Relaxed structures: Pm-3m ScPt(110) on P63mc AlN(10-10)

6 cells of ScPt(110) on 6 of AlN(10-10), with [1-10] along [1-210]; the film is strained by +1.0% and +0.2% in the plane and −0.5% along its normal. The learned potential PET-MAD placed the film on the substrate, for up to three pairs of terminations. DFT then relaxed up to 6 Å on each side of the interface, with the rest of the substrate held and the rest of the film rigid, and the same atoms of each slab alone.

The interface (84 Al, 84 N, 30 Pt and 30 Sc atoms), relaxed in r2SCAN+rVV10:
228
Lattice="9.3047 0 0 0 9.9436 0 0 0 43.2" pbc="T T F"
N 3.1 3.088 7.422
N 6.202 3.088 7.422
N 9.303 3.088 7.422
N 3.1 8.06 7.422
N 6.202 8.06 7.422
N 9.303 8.06 7.422
Al 3.099 4.838 7.618
Al 6.2 4.838 7.618
Al 9.302 4.838 7.618
Al 3.099 9.81 7.618
Al 6.2 9.81 7.618
Al 9.302 9.81 7.618
Al 1.55 2.504 8.188
Al 4.652 2.504 8.188
Al 7.753 2.504 8.188
Al 1.55 7.476 8.188
Al 4.652 7.476 8.188
Al 7.753 7.476 8.188
N 1.548 0.605 8.251
N 4.65 0.605 8.251
N 7.751 0.605 8.251
N 1.548 5.576 8.251
N 4.65 5.576 8.251
N 7.751 5.576 8.251
N 1.55 3.065 10.061
N 4.651 3.065 10.061
N 7.753 3.065 10.061
Al 1.55 4.949 10.097
Al 4.651 4.949 10.097
Al 7.753 4.949 10.097
N 1.55 8.037 10.061
N 4.651 8.037 10.061
N 7.753 8.037 10.061
Al 1.55 9.921 10.097
Al 4.651 9.921 10.097
Al 7.753 9.921 10.097
N 3.1 0.586 10.947
N 6.202 0.586 10.947
N 9.303 0.586 10.947
Al 3.1 2.49 10.943
Al 6.202 2.49 10.943
Al 9.304 2.49 10.943
N 3.1 5.558 10.947
N 6.202 5.558 10.947
N 9.303 5.558 10.947
Al 3.1 7.461 10.943
Al 6.202 7.461 10.943
Al 9.304 7.461 10.943
N 0 3.066 12.742
N 3.102 3.066 12.742
N 6.203 3.066 12.742
Al 0 4.963 12.742
Al 3.102 4.963 12.742
Al 6.203 4.963 12.742
N 0 8.038 12.742
N 3.102 8.038 12.742
N 6.203 8.038 12.742
Al 0 9.935 12.742
Al 3.102 9.935 12.742
Al 6.203 9.935 12.742
N 1.551 0.58 13.637
N 4.652 0.58 13.637
N 7.754 0.58 13.637
Al 1.551 2.478 13.637
Al 4.652 2.478 13.637
Al 7.754 2.478 13.637
N 1.551 5.552 13.637
N 4.652 5.552 13.637
N 7.754 5.552 13.637
Al 1.551 7.449 13.637
Al 4.652 7.449 13.637
Al 7.754 7.449 13.637
N 1.551 3.066 15.428
N 4.652 3.066 15.428
N 7.754 3.066 15.428
Al 1.551 4.963 15.428
Al 4.652 4.963 15.428
Al 7.754 4.963 15.428
N 1.551 8.038 15.428
N 4.652 8.038 15.428
N 7.754 8.038 15.428
Al 1.551 9.935 15.428
Al 4.652 9.935 15.428
Al 7.754 9.935 15.428
N 0 0.58 16.323
N 3.102 0.58 16.323
N 6.203 0.58 16.323
Al 0 2.478 16.323
Al 3.102 2.478 16.323
Al 6.203 2.478 16.323
N 0 5.552 16.323
N 3.102 5.552 16.323
N 6.203 5.552 16.323
Al 0 7.449 16.323
Al 3.102 7.449 16.323
Al 6.203 7.449 16.323
N 0 3.066 18.114
N 3.102 3.066 18.114
N 6.203 3.066 18.114
Al 0 4.963 18.114
Al 3.102 4.963 18.114
Al 6.203 4.963 18.114
N 0 8.038 18.114
N 3.102 8.038 18.114
N 6.203 8.038 18.114
Al 0 9.935 18.114
Al 3.102 9.935 18.114
Al 6.203 9.935 18.114
N 1.551 0.58 19.009
N 4.652 0.58 19.009
N 7.754 0.58 19.009
Al 1.551 2.478 19.009
Al 4.652 2.478 19.009
Al 7.754 2.478 19.009
N 1.551 5.552 19.009
N 4.652 5.552 19.009
N 7.754 5.552 19.009
Al 1.551 7.449 19.009
Al 4.652 7.449 19.009
Al 7.754 7.449 19.009
N 1.549 3.065 20.798
N 4.638 3.066 20.779
N 7.768 3.066 20.78
Al 1.552 4.971 20.787
Al 4.655 4.972 20.8
Al 7.749 4.971 20.797
N 1.55 8.042 20.829
N 4.643 8.043 20.802
N 7.763 8.044 20.803
Al 1.551 9.936 20.823
Al 4.652 9.934 20.825
Al 7.752 9.934 20.823
Al 6.203 2.446 21.602
N 3.103 0.564 21.733
N 6.203 0.563 21.744
N 9.302 0.564 21.728
Al 0.005 2.457 21.69
Al 3.095 2.457 21.685
N -0.001 5.573 21.656
N 3.101 5.573 21.665
N 6.203 5.581 21.688
Al 3.106 7.466 21.731
Al 6.203 7.475 21.677
Al 9.301 7.466 21.731
N 6.203 3.11 23.309
Al 0.045 4.975 23.422
Al 3.05 4.973 23.438
N 0.004 3.091 23.469
N 3.093 3.091 23.456
Al 6.207 4.96 23.478
N 6.202 8.058 23.473
Al 3.101 0.01 23.582
Al 6.203 0.04 23.636
Al 9.3 0.007 23.57
N 3.146 8.04 23.582
N 9.264 8.04 23.587
Al 4.726 2.582 24.235
Al 7.67 2.576 24.246
N 4.615 5.446 24.347
N 7.797 5.452 24.346
N 1.542 5.558 24.316
N 1.542 0.628 24.406
Al 1.556 2.507 24.402
Al 4.737 7.318 24.376
Al 7.669 7.323 24.378
N 4.614 0.716 24.458
N 7.795 0.709 24.456
Al 1.556 7.416 24.46
Sc 4.001 4.798 26.322
Sc 8.541 4.79 26.288
Sc 8.601 1.284 26.443
Sc 3.938 1.283 26.476
Pt 6.255 2.979 26.604
Pt 1.594 9.545 26.599
Pt 6.246 6.811 26.664
Pt 1.644 3.046 26.838
Pt 1.608 6.535 26.86
Pt 6.272 9.627 26.948
Sc 8.667 8.094 27.036
Sc 3.844 8.104 27.056
Sc 6.265 4.69 28.745
Pt 3.999 6.138 28.838
Pt 8.524 6.121 28.81
Sc 1.611 1.411 28.884
Sc 6.269 1.482 28.891
Pt 3.94 3.09 28.873
Pt 8.59 3.086 28.861
Sc 1.608 4.726 28.934
Pt 3.926 0.002 28.983
Pt 8.608 0.007 28.958
Sc 6.267 8.03 29.027
Sc 1.598 8.074 29.039
Sc 3.933 1.445 31.199
Sc 8.585 1.445 31.199
Pt 1.607 3.103 31.199
Pt 6.259 3.103 31.199
Sc 3.933 4.76 31.199
Sc 8.585 4.76 31.199
Pt 1.607 6.417 31.199
Pt 6.259 6.417 31.199
Sc 3.933 8.074 31.199
Sc 8.585 8.074 31.199
Pt 1.607 9.732 31.199
Pt 6.259 9.732 31.199
Sc 1.602 1.445 33.475
Sc 6.254 1.445 33.475
Pt 3.925 3.103 33.513
Pt 8.577 3.103 33.513
Sc 1.602 4.76 33.475
Sc 6.254 4.76 33.475
Pt 3.925 6.417 33.513
Pt 8.577 6.417 33.513
Sc 1.602 8.074 33.475
Sc 6.254 8.074 33.475
Pt 3.925 9.732 33.513
Pt 8.577 9.732 33.513
Pt 1.594 3.103 35.55
Pt 6.247 3.103 35.55
Pt 1.594 6.418 35.55
Pt 6.247 6.418 35.55
Pt 1.594 9.732 35.55
Pt 6.247 9.732 35.55
Sc 3.926 1.448 35.803
Sc 8.579 1.448 35.803
Sc 3.926 4.763 35.803
Sc 8.579 4.763 35.803
Sc 3.926 8.077 35.803
Sc 8.579 8.077 35.803

The strained slab of Pm-3m ScPt(110) alone (30 Pt and 30 Sc atoms), relaxed in r2SCAN+rVV10:
60
Lattice="9.3047 0 0 0 9.9436 0 0 0 22.4" pbc="T T F"
Sc 3.941 1.459 6.61
Sc 8.594 1.46 6.61
Sc 3.941 4.774 6.611
Sc 8.594 4.774 6.611
Sc 3.942 8.089 6.612
Sc 8.593 8.089 6.612
Pt 1.613 3.116 6.854
Pt 6.265 3.116 6.854
Pt 1.613 6.432 6.855
Pt 6.265 6.431 6.855
Pt 1.613 9.743 6.854
Pt 6.265 9.744 6.854
Sc 1.615 1.458 8.944
Sc 6.267 1.459 8.944
Pt 3.94 3.116 8.892
Pt 8.593 3.116 8.892
Sc 1.615 4.773 8.945
Sc 6.267 4.773 8.944
Pt 3.94 6.431 8.896
Pt 8.592 6.431 8.897
Sc 1.615 8.088 8.945
Sc 6.267 8.088 8.945
Pt 3.94 9.748 8.894
Pt 8.592 9.748 8.893
Sc 3.94 1.458 11.201
Sc 8.593 1.458 11.201
Pt 1.614 3.116 11.201
Pt 6.266 3.116 11.201
Sc 3.94 4.773 11.201
Sc 8.593 4.773 11.201
Pt 1.614 6.43 11.201
Pt 6.266 6.43 11.201
Sc 3.94 8.087 11.201
Sc 8.593 8.087 11.201
Pt 1.614 9.745 11.201
Pt 6.266 9.745 11.201
Sc 1.61 1.458 13.477
Sc 6.262 1.458 13.477
Pt 3.932 3.115 13.515
Pt 8.584 3.115 13.515
Sc 1.61 4.773 13.477
Sc 6.262 4.773 13.477
Pt 3.932 6.43 13.515
Pt 8.584 6.43 13.515
Sc 1.61 8.087 13.477
Sc 6.262 8.087 13.477
Pt 3.932 9.744 13.515
Pt 8.584 9.744 13.515
Pt 1.602 3.116 15.552
Pt 6.254 3.116 15.552
Pt 1.602 6.431 15.552
Pt 6.254 6.431 15.552
Pt 1.602 9.745 15.552
Pt 6.254 9.745 15.552
Sc 3.934 1.461 15.805
Sc 8.586 1.461 15.805
Sc 3.934 4.776 15.805
Sc 8.586 4.776 15.805
Sc 3.934 8.09 15.805
Sc 8.586 8.09 15.805
